Relaxed surfaces of ReIn7Ga16N24 (Pm)

Miller indices refer to the conventional cell with roughly a = 7.8 Å, b = 9.9 Å, c = 7.8 Å, beta = 94.0°. A slab's termination, or an adsorbate's site, needn't be the most stable one. Unless it was free, the lattice is the bulk crystal's, which may come from another functional.

A (010) slab (32 Ga, 14 In, 48 N and 2 Re atoms, net moment 0.9 μB), relaxed in r2SCAN with the first 48 atoms held:
96
Lattice="7.8078 0 0 -0.5548 7.8015 0 0 0 32.6666" pbc="T T F"
N 3.434 1.111 12.213
N 6.86 1.553 12.213
In 4.983 2.629 12.213
In 0.443 3.216 12.213
N 7.055 5.014 12.213
N 2.681 5.47 12.213
In 0.794 6.532 12.213
In 4.09 7.126 12.213
Ga 7.117 0.631 13.917
Ga 2.483 1.294 13.902
Ga 2.922 4.508 13.903
Ga 6.108 5.199 13.903
N 1.641 3.047 13.993
N 4.734 3.811 14.002
N 5.274 6.958 14.008
N 0.563 7.701 14.011
N 3.736 1.094 15.378
N 6.843 1.884 15.411
N 7.354 5.001 15.38
Ga 5.012 2.567 15.465
Ga 0.439 3.276 15.5
N 2.65 5.713 15.465
Ga 0.823 6.468 15.493
Ga 4.011 7.143 15.471
In 7.051 0.649 17.166
In 2.543 1.312 17.166
N 1.501 3.237 17.166
N 4.653 3.54 17.166
Re 3.01 4.682 17.166
In 6.164 5.136 17.166
N 4.94 6.915 17.166
N 0.586 7.434 17.166
Ga 0.439 3.276 18.832
Ga 0.823 6.468 18.839
N 6.843 1.884 18.922
Ga 5.012 2.567 18.867
N 2.65 5.713 18.867
Ga 4.011 7.143 18.861
N 3.736 1.094 18.955
N 7.354 5.001 18.952
N 1.641 3.047 20.339
N 4.734 3.811 20.331
N 5.274 6.958 20.325
N 0.563 7.701 20.321
Ga 7.117 0.631 20.415
Ga 2.483 1.294 20.431
Ga 2.922 4.508 20.43
Ga 6.108 5.199 20.429
In 2.716 1.112 7.001
In 6.23 5.197 6.984
N 4.973 6.962 7.222
N 0.605 7.48 7.225
In 7.081 0.527 7.329
N 1.693 3.258 7.458
N 4.559 3.72 7.482
Re 2.953 4.485 7.53
Ga 0.798 6.528 8.864
Ga 4.093 7.18 8.891
N 3.755 1.095 9.025
N 6.847 1.908 9.006
Ga 5.012 2.561 8.994
Ga 0.394 3.301 8.976
N 7.36 5.027 8.999
N 2.667 5.752 8.982
N 5.277 6.965 10.44
N 0.57 7.698 10.431
Ga 7.128 0.628 10.51
Ga 2.492 1.29 10.479
N 1.639 3.049 10.459
N 4.755 3.815 10.466
Ga 2.94 4.495 10.525
Ga 6.125 5.212 10.481
N 3.413 1.119 22.132
N 6.863 1.539 22.119
In 4.982 2.625 22.112
In 0.437 3.218 22.108
N 7.037 5.02 22.131
N 2.683 5.455 22.106
In 0.795 6.528 22.11
In 4.078 7.127 22.108
Ga 7.123 0.618 23.881
Ga 2.469 1.318 23.884
N 1.643 3.066 23.923
N 4.739 3.816 23.925
Ga 2.941 4.52 23.873
Ga 6.095 5.217 23.885
N 5.271 6.965 23.928
N 0.559 7.717 23.926
Ga 5.078 2.385 25.149
Ga 0.193 3.305 25.146
Ga 0.896 6.284 25.146
Ga 3.817 7.206 25.146
N 3.744 1.136 25.299
N 6.851 1.883 25.288
N 7.37 5.036 25.299
N 2.67 5.783 25.28

A (12-1) slab (48 Ga, 21 In, 72 N and 3 Re atoms, net moment 2.6 μB), relaxed in r2SCAN with the first 56 atoms held:
144
Lattice="10.6522 0 0 0.0196 15.1304 0 0 0 25.8767" pbc="T T F"
N 3.37 13.538 11.004
N 8.685 13.545 11.017
Ga 5.328 13.643 11.033
Ga 10.627 13.647 11.048
Ga 2.638 3.64 11.079
Ga 7.966 3.644 11.078
N 0.688 3.75 11.129
N 6.014 3.754 11.113
In 2.668 0.324 11.718
In 7.973 0.33 11.712
Ga 5.298 10.454 11.709
Ga 10.628 10.468 11.734
N 5.808 0.244 11.787
N 0.496 0.251 11.781
N 3.354 10.48 11.837
N 8.681 10.474 11.845
N 3.393 7.321 12.21
N 8.428 7.31 12.22
N 0.698 12.22 12.153
N 6.024 12.204 12.155
Re 5.479 7.229 12.289
In 10.612 7.239 12.281
Ga 2.65 12.239 12.267
Ga 7.974 12.237 12.271
N 3.345 3.81 12.885
N 8.67 3.819 12.88
Ga 5.292 3.918 12.907
Ga 10.614 3.941 12.924
Ga 2.698 9.02 12.942
N 5.989 9.072 12.943
N 0.722 9.139 12.958
Ga 7.962 9.051 12.953
Ga 5.309 0.743 13.609
Ga 10.608 0.729 13.602
N 0.508 5.665 13.644
N 5.76 5.732 13.586
In 7.959 5.717 13.599
In 2.692 5.753 13.568
N 8.666 0.745 13.707
N 3.351 0.757 13.717
N 6.039 2.518 14.048
N 0.653 2.523 14.116
Ga 2.626 2.51 14.135
N 3.16 12.726 14.081
In 5.324 12.651 14.146
N 8.488 12.722 14.085
Ga 8.014 2.516 14.168
In 10.654 12.646 14.151
N 8.687 9.215 14.748
N 3.349 9.223 14.761
Ga 5.291 9.325 14.792
Ga 10.645 9.32 14.777
Ga 7.974 14.448 14.823
Ga 2.65 14.452 14.822
N 0.698 14.562 14.857
N 6.024 14.558 14.873
N 3.382 2.775 7.266
N 8.704 2.777 7.262
Ga 5.169 2.947 7.61
Ga 10.496 2.925 7.593
In 5.426 11.5 7.945
In 2.577 4.53 8.01
In 7.912 4.534 8.014
N 0.507 4.611 8.03
N 5.838 4.643 8.04
N 3.436 14.808 8.149
N 8.665 14.823 8.075
Ga 10.469 14.862 8.202
Ga 5.256 14.824 8.291
N 0.714 1.388 8.36
Ga 2.679 1.399 8.407
N 6.031 1.422 8.383
Ga 7.976 1.423 8.411
N 2.256 11.68 8.528
Re 0.354 11.48 8.803
N 9.188 11.796 8.779
N 3.404 8.149 9.154
N 8.659 8.18 9.163
N 6.094 13.396 9.206
Ga 8.053 13.409 9.161
N 0.647 13.499 9.227
Ga 2.63 13.459 9.167
Ga 10.472 8.199 9.363
Ga 5.21 8.313 9.444
Ga 5.296 5.061 9.824
Ga 10.644 5.064 9.817
In 2.786 10.04 9.765
N 5.857 10.054 9.842
In 8.028 10.11 9.759
N 0.497 9.932 9.888
N 3.357 5.089 9.958
N 8.691 5.103 9.96
N 3.13 1.921 10.329
N 8.469 1.926 10.327
N 0.739 6.827 10.288
In 5.3 1.843 10.448
In 10.636 1.842 10.433
N 6.029 6.841 10.409
Ga 2.713 6.86 10.359
Ga 7.996 6.858 10.353
In 2.645 11.136 15.425
In 7.986 11.131 15.429
Ga 5.314 6.127 15.548
Ga 10.634 6.138 15.461
N 0.479 11.041 15.529
N 5.815 11.032 15.502
N 3.356 6.145 15.621
N 8.71 6.187 15.583
N 8.818 3.108 15.871
N 0.694 7.858 15.929
N 6.015 7.882 15.909
Re 0.053 2.922 16.005
N 3.203 2.942 15.955
In 5.38 2.86 16.107
Ga 2.642 7.909 16.08
Ga 7.966 7.921 16.07
Ga 2.594 4.62 16.437
Ga 7.908 4.69 16.428
N 0.698 4.625 16.497
N 6.101 4.78 16.592
N 3.372 14.618 16.62
N 8.658 14.673 16.642
Ga 5.332 14.707 16.714
Ga 10.57 14.743 16.673
N 0.424 1.521 16.964
N 5.55 1.304 17.48
N 3.363 11.573 17.487
Ga 5.32 11.576 17.45
N 8.704 11.551 17.491
Ga 10.65 11.615 17.454
Ga 2.499 13.28 17.578
Ga 7.863 13.262 17.567
N 6.052 13.271 17.719
N 0.685 13.356 17.719
In 3.176 1.449 17.753
In 10.543 8.513 17.849
N 3.153 8.362 17.866
N 8.48 8.361 17.86
In 5.222 8.467 17.858
In 7.686 1.399 18.201
Ga 2.502 10.064 18.277
Ga 7.819 10.057 18.279
N 0.714 10.248 18.602
N 6.027 10.21 18.602

A (10-1) slab (32 Ga, 14 In, 48 N and 2 Re atoms, net moment 2 μB), relaxed in r2SCAN with the first 48 atoms held:
96
Lattice="9.9062 0 0 0 10.6522 0 0 0 24.2113" pbc="T T F"
N 1.755 4.613 10.116
N 8.151 4.613 10.116
Ga 1.666 2.638 10.196
Ga 8.24 2.638 10.196
In 4.953 2.679 10.24
Ga 1.695 8.026 10.179
In 4.953 7.984 10.249
Ga 8.211 8.026 10.179
N 1.701 10 10.157
N 8.205 10 10.157
N 4.953 10.157 10.345
N 4.953 4.844 10.354
N 0 1.943 11.001
N 0 7.561 11.015
In 0 5.376 11.109
Re 0 10.509 11.122
Ga 3.263 0.045 11.176
Ga 6.643 0.045 11.176
N 3.173 1.986 11.233
N 6.733 1.986 11.233
Ga 3.249 5.344 11.17
Ga 6.657 5.344 11.17
N 3.158 7.301 11.23
N 6.748 7.301 11.23
Ga 3.265 2.698 13.043
Ga 6.642 2.698 13.043
N 3.155 4.648 12.992
N 6.751 4.648 12.992
Ga 3.263 8.022 13.039
Ga 6.643 8.022 13.039
N 3.165 9.974 12.978
N 6.742 9.974 12.978
In 0 2.644 13.075
In 0 8.029 13.123
N 0 10.228 13.103
N 0 4.828 13.191
N 4.953 2.184 13.864
N 4.953 7.512 13.859
Ga 1.701 0.044 14.029
In 4.953 0.018 13.965
Ga 8.205 0.044 14.029
In 4.953 5.348 13.958
Ga 1.673 5.374 14.023
Ga 8.233 5.374 14.023
N 1.789 1.991 14.096
N 8.118 1.991 14.096
N 1.786 7.318 14.087
N 8.12 7.318 14.087
N 3.162 4.638 7.288
N 6.744 4.638 7.288
N 3.161 9.954 7.327
N 6.745 9.954 7.327
In 0 2.835 7.409
N 0 4.907 7.445
In 0 8.047 7.42
N 0 10.122 7.451
Ga 3.269 2.858 7.603
Ga 6.637 2.858 7.603
Ga 3.274 8.169 7.611
Ga 6.632 8.169 7.611
In 4.953 0.007 8.132
N 4.953 2.137 8.101
In 4.953 5.32 8.127
N 4.953 7.457 8.103
Ga 1.646 0.021 8.167
Ga 8.26 0.021 8.167
Ga 1.676 5.317 8.237
Ga 8.23 5.317 8.237
N 1.757 1.959 8.323
N 8.149 1.959 8.323
N 1.781 7.276 8.354
N 8.125 7.276 8.354
N 1.689 9.919 15.833
N 8.217 9.919 15.833
N 1.846 4.69 15.86
N 8.06 4.69 15.86
Ga 1.731 2.681 15.96
Ga 8.175 2.681 15.96
Ga 1.667 7.964 15.951
Ga 8.239 7.964 15.951
In 4.953 2.656 16.124
N 4.953 4.823 16.137
In 4.953 8.029 16.088
N 4.953 10.15 16.088
N 0 6.903 16.44
Re 0 5.037 16.531
Ga 3.211 0.134 16.566
Ga 6.695 0.134 16.566
N 0 3.017 16.596
Ga 3.292 5.585 16.688
Ga 6.614 5.585 16.688
N 3.155 1.923 16.901
N 6.752 1.923 16.901
N 3.156 7.372 16.952
N 6.75 7.372 16.952
In 0 10.635 17.446

A (101) slab (32 Ga, 14 In, 48 N and 2 Re atoms), relaxed in r2SCAN with the first 36 atoms held:
96
Lattice="9.9062 0 0 0 11.4367 0 0 0 25.1722" pbc="T T F"
Ga 1.673 1.899 11.832
Ga 8.233 1.899 11.832
Ga 3.263 4.771 11.831
Ga 6.643 4.771 11.831
Ga 1.701 7.623 11.837
Ga 8.205 7.623 11.837
In 0 10.422 11.825
In 4.953 1.834 11.859
In 4.953 7.559 11.862
Ga 3.249 10.483 11.858
Ga 6.657 10.483 11.858
Re 0 4.716 12.018
N 0 6.697 12.303
N 0 1.067 12.377
N 4.953 3.939 12.37
N 4.953 9.666 12.356
N 1.701 3.75 12.526
N 8.205 3.75 12.526
N 3.155 0.867 12.556
N 6.751 0.867 12.556
N 3.165 6.572 12.557
N 6.742 6.572 12.557
N 1.755 9.428 12.586
N 8.151 9.428 12.586
Ga 3.265 0.915 14.507
Ga 6.642 0.915 14.507
Ga 1.695 3.769 14.5
In 4.953 3.839 14.542
Ga 8.211 3.769 14.5
Ga 3.263 6.628 14.509
Ga 6.643 6.628 14.509
In 0 6.713 14.502
In 4.953 9.549 14.521
In 0 0.946 14.561
Ga 1.666 9.504 14.562
Ga 8.24 9.504 14.562
N -0.001 3.165 8.066
In 4.952 3.845 8.498
In 4.953 9.49 8.514
In 0.001 6.656 8.606
In 0 1.178 8.957
Ga 1.488 3.748 9.194
Ga 8.416 3.747 9.193
Ga 1.675 9.509 9.446
Ga 8.232 9.508 9.443
Ga 3.32 0.898 9.524
Ga 6.585 0.896 9.526
Ga 3.272 6.573 9.474
Ga 6.635 6.573 9.476
N 0 10.418 9.459
N 4.953 1.765 9.617
N 4.953 7.408 9.634
N 3.068 4.74 9.781
N 6.837 4.739 9.78
N 1.755 7.68 9.834
N 8.154 7.68 9.833
N 3.198 10.495 9.842
N 6.71 10.493 9.842
N 1.819 1.928 9.895
N 8.086 1.927 9.895
N 9.905 4.747 10.22
N 0.004 4.617 14.384
N 4.948 1.731 14.921
N 4.956 7.439 14.955
N 8.143 1.947 15.122
N 1.754 1.97 15.146
N 3.131 4.824 15.138
N 6.767 4.829 15.104
N 1.781 7.7 15.114
N 8.132 7.695 15.13
N 6.765 10.537 15.126
N 3.132 10.552 15.132
N 9.905 10.303 15.152
Ga 3.497 4.955 17.095
Ga 1.66 7.494 17.126
Ga 8.377 7.489 17.107
Re 9.897 10.405 17.122
Ga 6.549 10.577 17.139
Ga 8.116 1.902 17.179
Ga 1.666 1.96 17.165
Ga 6.728 4.683 17.151
Ga 3.301 10.63 17.157
N 0.062 6.563 17.322
In 4.904 7.654 17.295
N 9.87 0.744 17.404
In 4.928 1.874 17.365
N 4.999 3.953 17.378
N 4.918 9.702 17.41
N 6.756 6.604 17.539
N 8.391 9.507 17.507
N 1.517 9.553 17.503
N 8.251 3.696 17.633
In 0.254 4.467 17.554
N 6.711 0.864 17.75
N 3.097 0.952 17.757
N 3.162 6.628 17.788
